Relaxed structures from a DFT study of cyclo[C(CHC)CCCHCHCH] adsorbed on Mo(321)

They can include metastable forms and reference structures, such as a clean host or a free molecule. Learned potentials proposed many of the starting structures, and made any amorphous part.

A slab (C8H4Mo66), relaxed in rev-vdW-DF2 with the first 30 atoms held:
78
Lattice="9.9571 0 0 -1.9914 11.1768 0 0 0 25" pbc="T T F"
Mo 0 0 6
Mo 7.966 1.863 6
Mo 5.974 3.726 6
Mo 3.983 5.588 6
Mo 1.991 7.451 6
Mo 0 9.314 6
Mo 2.987 0.532 6.841
Mo 0.996 2.395 6.841
Mo 8.961 4.258 6.841
Mo 6.97 6.121 6.841
Mo 4.978 7.983 6.841
Mo 2.987 9.846 6.841
Mo 5.974 1.065 7.683
Mo 3.983 2.927 7.683
Mo 1.991 4.79 7.683
Mo 0 6.653 7.683
Mo 7.966 8.516 7.683
Mo 5.974 10.379 7.683
Mo 8.961 1.597 8.525
Mo 6.97 3.46 8.525
Mo 4.978 5.322 8.525
Mo 2.987 7.185 8.525
Mo 0.996 9.048 8.525
Mo -0.996 10.911 8.525
Mo 3.983 0.266 9.366
Mo 1.991 2.129 9.366
Mo 0 3.992 9.366
Mo 7.966 5.854 9.366
Mo 5.974 7.717 9.366
Mo 3.983 9.58 9.366
Mo 6.977 0.794 10.193
Mo 4.997 2.655 10.211
Mo 3.006 4.526 10.221
Mo 1.012 6.381 10.213
Mo -0.979 8.238 10.201
Mo 6.988 10.096 10.205
Mo 0.05 1.316 11.078
Mo 7.997 3.168 11.084
Mo 6.014 5.038 11.08
Mo 4.024 6.894 11.068
Mo 2.026 8.757 11.059
Mo 0.036 10.634 11.074
Mo 3.03 1.869 11.89
Mo 1.044 3.697 11.899
Mo -0.954 5.566 11.928
Mo 7.001 7.438 11.927
Mo 4.974 9.278 11.864
Mo 3.004 11.167 11.864
Mo 7.957 0.452 12.671
Mo 8.03 9.803 12.729
Mo 5.996 2.401 12.778
Mo 4.009 4.279 12.765
Mo 2.009 6.124 12.768
Mo 0.031 7.979 12.761
Mo 4.948 6.688 13.53
Mo 2.996 8.516 13.482
Mo 1.048 10.405 13.459
Mo 0.928 1.028 13.613
Mo 8.93 2.889 13.584
Mo 6.962 4.871 13.597
Mo 3.889 1.584 14.223
Mo 1.949 3.454 14.207
Mo 0.01 5.339 14.227
Mo 7.975 7.201 14.267
Mo 5.959 9.009 14.323
Mo 3.982 10.986 14.281
C 7.055 3.067 14.572
C 8.736 0.949 14.717
C 7.561 10.897 14.699
C 6.629 2.008 15.452
C 7.564 0.918 15.609
C 7.498 9.928 15.781
H -1.566 9.354 16.06
H 5.858 2.196 16.215
C 5.284 10.865 16.312
C 6.295 9.863 16.526
H 4.401 10.826 16.961
H 6.161 9.126 17.32

A slab (C8H4Mo66), relaxed in rev-vdW-DF2 with the first 30 atoms held:
78
Lattice="9.9571 0 0 -1.9914 11.1768 0 0 0 25" pbc="T T F"
Mo 0 0 6
Mo 7.966 1.863 6
Mo 5.974 3.726 6
Mo 3.983 5.588 6
Mo 1.991 7.451 6
Mo 0 9.314 6
Mo 2.987 0.532 6.841
Mo 0.996 2.395 6.841
Mo 8.961 4.258 6.841
Mo 6.97 6.121 6.841
Mo 4.978 7.983 6.841
Mo 2.987 9.846 6.841
Mo 5.974 1.065 7.683
Mo 3.983 2.927 7.683
Mo 1.991 4.79 7.683
Mo 0 6.653 7.683
Mo 7.966 8.516 7.683
Mo 5.974 10.379 7.683
Mo 8.961 1.597 8.525
Mo 6.97 3.46 8.525
Mo 4.978 5.322 8.525
Mo 2.987 7.185 8.525
Mo 0.996 9.048 8.525
Mo -0.996 10.911 8.525
Mo 3.983 0.266 9.366
Mo 1.991 2.129 9.366
Mo 0 3.992 9.366
Mo 7.966 5.854 9.366
Mo 5.974 7.717 9.366
Mo 3.983 9.58 9.366
Mo 6.988 0.795 10.214
Mo 4.999 2.654 10.21
Mo 3.007 4.516 10.2
Mo 1.012 6.385 10.214
Mo -0.987 8.246 10.201
Mo 6.976 10.091 10.192
Mo 0.029 1.296 11.062
Mo 8.011 3.171 11.066
Mo 6.018 5.025 11.066
Mo 4.028 6.912 11.068
Mo 2.024 8.761 11.094
Mo 0.032 10.634 11.067
Mo 3.018 1.844 11.91
Mo 1.028 3.693 11.909
Mo -0.968 5.582 11.914
Mo 6.983 7.432 11.898
Mo 5.019 9.322 11.875
Mo 3.035 11.152 11.908
Mo 7.955 0.547 12.74
Mo 2.092 6.059 12.747
Mo 0.026 7.989 12.735
Mo 7.949 9.821 12.738
Mo 5.979 2.385 12.772
Mo 4.02 4.246 12.767
Mo 8.913 2.898 13.494
Mo 6.969 4.769 13.508
Mo 5.02 6.681 13.477
Mo 0.937 1.091 13.559
Mo 2.942 8.486 13.571
Mo 0.931 10.447 13.553
Mo 3.961 1.588 14.226
Mo 1.96 3.438 14.224
Mo 0.048 5.419 14.231
Mo 3.951 10.873 14.227
Mo 7.851 7.124 14.346
Mo 5.923 9.106 14.346
C 1.329 7.254 14.372
C -0.569 9.281 14.625
C -1.416 10.472 14.782
C 0.506 7.23 15.575
C -0.563 8.226 15.637
C 7.474 10.373 15.771
H 8.88 0.083 16.026
H 0.889 6.838 16.53
C 8.257 8.124 16.486
C 7.291 9.182 16.508
H 8.2 7.327 17.233
H 6.488 9.129 17.249

A slab (C8H4Mo66), relaxed in rev-vdW-DF2 with the first 30 atoms held:
78
Lattice="9.9571 0 0 -1.9914 11.1768 0 0 0 25" pbc="T T F"
Mo 0 0 6
Mo 7.966 1.863 6
Mo 5.974 3.726 6
Mo 3.983 5.588 6
Mo 1.991 7.451 6
Mo 0 9.314 6
Mo 2.987 0.532 6.841
Mo 0.996 2.395 6.841
Mo 8.961 4.258 6.841
Mo 6.97 6.121 6.841
Mo 4.978 7.983 6.841
Mo 2.987 9.846 6.841
Mo 5.974 1.065 7.683
Mo 3.983 2.927 7.683
Mo 1.991 4.79 7.683
Mo 0 6.653 7.683
Mo 7.966 8.516 7.683
Mo 5.974 10.379 7.683
Mo 8.961 1.597 8.525
Mo 6.97 3.46 8.525
Mo 4.978 5.322 8.525
Mo 2.987 7.185 8.525
Mo 0.996 9.048 8.525
Mo -0.996 10.911 8.525
Mo 3.983 0.266 9.366
Mo 1.991 2.129 9.366
Mo 0 3.992 9.366
Mo 7.966 5.854 9.366
Mo 5.974 7.717 9.366
Mo 3.983 9.58 9.366
Mo 7 0.803 10.214
Mo 4.997 2.65 10.21
Mo 3.006 4.512 10.207
Mo 1.015 6.38 10.217
Mo -0.992 8.247 10.194
Mo 6.991 10.106 10.194
Mo 0.043 1.3 11.072
Mo 8.009 3.168 11.069
Mo 6.014 5.029 11.074
Mo 4.023 6.91 11.069
Mo 2.018 8.767 11.072
Mo 0.04 10.632 11.072
Mo 3.029 1.837 11.924
Mo 1.018 3.67 11.924
Mo -0.967 5.572 11.925
Mo 6.986 7.436 11.904
Mo 5.025 9.32 11.866
Mo 3.039 11.149 11.912
Mo 0.011 7.95 12.738
Mo 7.998 9.876 12.731
Mo 7.968 0.556 12.758
Mo 5.976 2.407 12.773
Mo 4.015 4.249 12.763
Mo 2.077 6.042 12.765
Mo 8.891 2.936 13.507
Mo 6.962 4.783 13.516
Mo 4.975 6.687 13.483
Mo 2.9 8.48 13.539
Mo 1.002 10.479 13.596
Mo 0.933 1.114 13.663
Mo 3.997 1.623 14.244
Mo 1.949 3.43 14.225
Mo 5.868 9.066 14.242
Mo 4.012 10.9 14.215
Mo 0.019 5.415 14.253
Mo 7.899 7.247 14.251
C 1.31 7.206 14.379
C -0.763 8.97 14.617
C 7.902 9.616 14.924
C 1.483 8.251 15.376
C 0.42 9.25 15.43
C -1.939 10.885 15.635
H 9.106 0.248 15.929
C 0.5 10.547 16.009
C 1.297 0.185 16.071
H 2.117 8.116 16.263
H 1.352 10.814 16.641
H 1.331 1.106 16.658

A slab (C8H4Mo66), relaxed in rev-vdW-DF2 with the first 30 atoms held:
78
Lattice="9.9571 0 0 -1.9914 11.1768 0 0 0 25" pbc="T T F"
Mo 0 0 6
Mo 7.966 1.863 6
Mo 5.974 3.726 6
Mo 3.983 5.588 6
Mo 1.991 7.451 6
Mo 0 9.314 6
Mo 2.987 0.532 6.841
Mo 0.996 2.395 6.841
Mo 8.961 4.258 6.841
Mo 6.97 6.121 6.841
Mo 4.978 7.983 6.841
Mo 2.987 9.846 6.841
Mo 5.974 1.065 7.683
Mo 3.983 2.927 7.683
Mo 1.991 4.79 7.683
Mo 0 6.653 7.683
Mo 7.966 8.516 7.683
Mo 5.974 10.379 7.683
Mo 8.961 1.597 8.525
Mo 6.97 3.46 8.525
Mo 4.978 5.322 8.525
Mo 2.987 7.185 8.525
Mo 0.996 9.048 8.525
Mo -0.996 10.911 8.525
Mo 3.983 0.266 9.366
Mo 1.991 2.129 9.366
Mo 0 3.992 9.366
Mo 7.966 5.854 9.366
Mo 5.974 7.717 9.366
Mo 3.983 9.58 9.366
Mo 6.985 0.789 10.218
Mo 4.991 2.64 10.196
Mo 2.998 4.505 10.169
Mo 1.007 6.4 10.221
Mo -0.98 8.251 10.2
Mo 6.982 10.113 10.217
Mo 0.024 1.306 11.069
Mo 7.996 3.181 11.071
Mo 6.012 5.042 11.071
Mo 4.043 6.905 11.07
Mo 2.027 8.749 11.093
Mo 0.034 10.614 11.078
Mo 2.998 1.836 11.917
Mo 0.988 3.711 11.876
Mo -0.948 5.597 11.875
Mo 7.044 7.463 11.896
Mo 5.01 9.302 11.905
Mo 3.006 11.139 11.933
Mo 6.017 2.333 12.741
Mo 4 4.181 12.664
Mo 2.103 6.038 12.68
Mo 7.982 0.53 12.777
Mo 7.991 9.832 12.777
Mo 0.023 7.996 12.871
Mo 0.963 1.06 13.513
Mo 8.946 2.957 13.482
Mo 6.901 4.787 13.54
Mo 0.936 10.463 13.508
Mo 4.977 6.721 13.59
Mo 2.91 8.546 13.573
Mo 7.852 7.185 14.237
Mo 5.912 9.044 14.237
Mo 4.009 1.696 14.306
Mo 1.861 3.401 14.306
Mo -0.048 5.436 14.27
Mo 3.929 10.89 14.251
C 1.342 7.189 14.38
C 3.613 5.431 14.548
C 4.876 4.664 14.654
C 4.86 3.528 15.588
C 2.539 5.348 15.557
C 1.511 6.403 15.593
H 5.799 3.128 15.98
C 3.632 3.231 16.273
C 2.547 4.183 16.368
H 1.086 6.694 16.564
H 3.642 2.439 17.029
H 1.774 4.034 17.127

A slab (C8H4Mo66), relaxed in rev-vdW-DF2 with the first 30 atoms held:
78
Lattice="9.9571 0 0 -1.9914 11.1768 0 0 0 25" pbc="T T F"
Mo 0 0 6
Mo 7.966 1.863 6
Mo 5.974 3.726 6
Mo 3.983 5.588 6
Mo 1.991 7.451 6
Mo 0 9.314 6
Mo 2.987 0.532 6.841
Mo 0.996 2.395 6.841
Mo 8.961 4.258 6.841
Mo 6.97 6.121 6.841
Mo 4.978 7.983 6.841
Mo 2.987 9.846 6.841
Mo 5.974 1.065 7.683
Mo 3.983 2.927 7.683
Mo 1.991 4.79 7.683
Mo 0 6.653 7.683
Mo 7.966 8.516 7.683
Mo 5.974 10.379 7.683
Mo 8.961 1.597 8.525
Mo 6.97 3.46 8.525
Mo 4.978 5.322 8.525
Mo 2.987 7.185 8.525
Mo 0.996 9.048 8.525
Mo -0.996 10.911 8.525
Mo 3.983 0.266 9.366
Mo 1.991 2.129 9.366
Mo 0 3.992 9.366
Mo 7.966 5.854 9.366
Mo 5.974 7.717 9.366
Mo 3.983 9.58 9.366
Mo 6.993 0.798 10.219
Mo 4.996 2.654 10.218
Mo 3.007 4.517 10.211
Mo 1.023 6.372 10.201
Mo -0.989 8.252 10.19
Mo 6.996 10.109 10.215
Mo 2.027 8.776 11.043
Mo 0.045 1.298 11.079
Mo 8.005 3.169 11.073
Mo 6.022 5.032 11.068
Mo 4.025 6.911 11.074
Mo 0.04 10.614 11.052
Mo 3.015 1.819 11.913
Mo 1.02 3.696 11.916
Mo -0.962 5.559 11.904
Mo 6.993 7.451 11.901
Mo 5.01 9.322 11.884
Mo 3.025 11.148 11.916
Mo 0.048 7.953 12.635
Mo 7.974 0.547 12.778
Mo 5.979 2.406 12.774
Mo 4.001 4.237 12.77
Mo 2.06 6.091 12.755
Mo 7.969 9.836 12.819
Mo 0.986 1.112 13.512
Mo 8.915 2.949 13.503
Mo 6.974 4.764 13.509
Mo 5.023 6.641 13.482
Mo 2.994 8.47 13.582
Mo 0.939 10.383 13.628
Mo 3.944 1.611 14.227
Mo 1.957 3.433 14.235
Mo 8.023 7.211 14.244
Mo 3.939 10.927 14.232
Mo 0.075 5.404 14.281
Mo 5.829 9.094 14.277
C 1.373 7.093 14.791
C 0.126 7.875 14.843
C 7.753 9.192 14.908
C -1.073 9.979 15.301
C 0.157 9.211 15.458
C 2.491 7.52 15.601
H 3.243 6.803 15.938
H -1.21 10.919 15.862
C 2.553 8.88 16.02
C 1.381 9.736 15.954
H 1.377 10.651 16.552
H 3.377 9.187 16.671
